Relaxed structures: ZrS2 on MoSeS

In the stack, the two sheets are strained by up to about 3% to share a cell.

The stack (Mo4S10Se4Zr3), relaxed in r2SCAN+rVV10:
21
Lattice="6.4256 0 0 -3.2128 5.5648 0 0 0 23.4362" pbc="T T F"
Se 0 1.855 6.99
Se 3.213 1.855 6.99
Se -1.606 4.638 6.99
Se 1.607 4.637 6.99
Mo -0.001 0.001 8.693
Mo 3.215 0.001 8.693
Mo -1.607 2.783 8.694
Mo 1.606 2.78 8.694
S -0.003 1.855 10.228
S 3.214 1.855 10.23
S -1.605 4.642 10.22
S 1.608 4.632 10.225
S 4.592 0.172 13.567
S 1.38 2.025 13.565
S -1.834 3.875 13.571
Zr 0.31 0.171 14.992
Zr 3.524 2.026 14.994
Zr 0.311 3.88 14.993
S 2.452 0.17 16.423
S -0.76 2.025 16.424
S 2.451 3.88 16.423
